Relaxed crystal structures

Rb2AlHF4 (P4/mmm), relaxed in r2SCAN:
{"group": "P4/mmm", "cell": {"a": 6.261, "c": 3.618}, "sites": [["Rb", "2e", 0, 0.5, 0.5], ["Al", "1a", 0, 0, 0], ["H", "1b", 0, 0, 0.5], ["F", "4j", 0.2029, 0.2029, 0]]}

RbAgF4 (C2/m), relaxed in r2SCAN:
{"group": "C2/m", "cell": {"a": 6.361, "b": 6.103, "c": 7.749, "beta": 130.61}, "sites": [["Ag", "2a", 0, 0, 0], ["Rb", "2c", 0, 0, 0.5], ["F", "8j", 0.0531, 0.2192, 0.203]]}

KAgF4 (C2/m), relaxed in r2SCAN:
{"group": "C2/m", "cell": {"a": 6.136, "b": 5.849, "c": 7.429, "beta": 130.52}, "sites": [["Ag", "2a", 0, 0, 0], ["K", "2c", 0, 0, 0.5], ["F", "8j", 0.0526, 0.228, 0.2117]]}
